Relaxed surfaces of TiMoAs2 (Pmc21)

Miller indices refer to the conventional cell with roughly a = 3.4 Å, b = 6.4 Å, c = 6.1 Å. A slab's termination, or an adsorbate's site, needn't be the most stable one. Unless it was free, the lattice is the bulk crystal's, which may come from another functional.

A (110) slab with CO added as an adsorbate (As12CMo6OTi6), relaxed in RPBE with the first 14 atoms held:
26
Lattice="6.1483 0 0 0 7.3578 0 0 0 22.7329" pbc="T T F"
As 4.883 1.987 6.092
As 4.303 5.431 6.053
Ti 5.974 7.051 6.937
Mo 3.088 3.355 7.159
Ti 3.18 0.504 7.379
Mo 6.032 4.123 7.439
As 1.85 5.637 7.83
As 1.138 1.918 7.943
As 4.948 0.25 9.217
As 4.265 3.918 9.252
Mo 2.998 1.742 9.9
Ti 0.047 5.373 9.878
Mo 6.072 2.424 10.333
Ti 3.121 6.15 10.355
As 1.19 0.245 10.997
As 1.879 3.916 11.005
As 4.202 2.284 12.237
As 4.941 5.927 12.361
Mo 2.957 0.067 12.799
Ti 0.112 3.704 12.845
Mo 6.116 0.873 13.248
Ti 2.933 4.497 13.288
As 1.924 2.221 14.085
As 1.257 6.085 14.153
C 5.339 1.116 15.1
O 4.973 1.263 16.196

A (110) slab with CO added as an adsorbate (As12CMo6OTi6), relaxed in RPBE with the first 14 atoms held:
26
Lattice="6.1483 0 0 0 7.3578 0 0 0 22.7329" pbc="T T F"
As 4.883 1.987 6.092
As 4.303 5.431 6.053
Ti 5.974 7.051 6.937
Mo 3.088 3.355 7.159
Ti 3.18 0.504 7.379
Mo 6.032 4.123 7.439
As 1.85 5.637 7.83
As 1.138 1.918 7.943
As 4.948 0.25 9.217
As 4.265 3.918 9.252
Mo 2.998 1.742 9.9
Ti 0.047 5.373 9.878
Mo 6.072 2.424 10.333
Ti 3.121 6.15 10.355
As 1.191 0.248 10.997
As 1.857 3.929 11.054
As 4.19 2.301 12.152
As 4.945 5.969 12.344
Mo 2.946 0.088 12.811
Ti 0.071 3.746 12.96
Mo 6.131 0.929 13.245
Ti 2.961 4.548 13.324
As 2.027 2.194 14.087
As 1.26 6.129 14.205
C 5.501 2.197 14.606
O 5.207 3.272 15.095
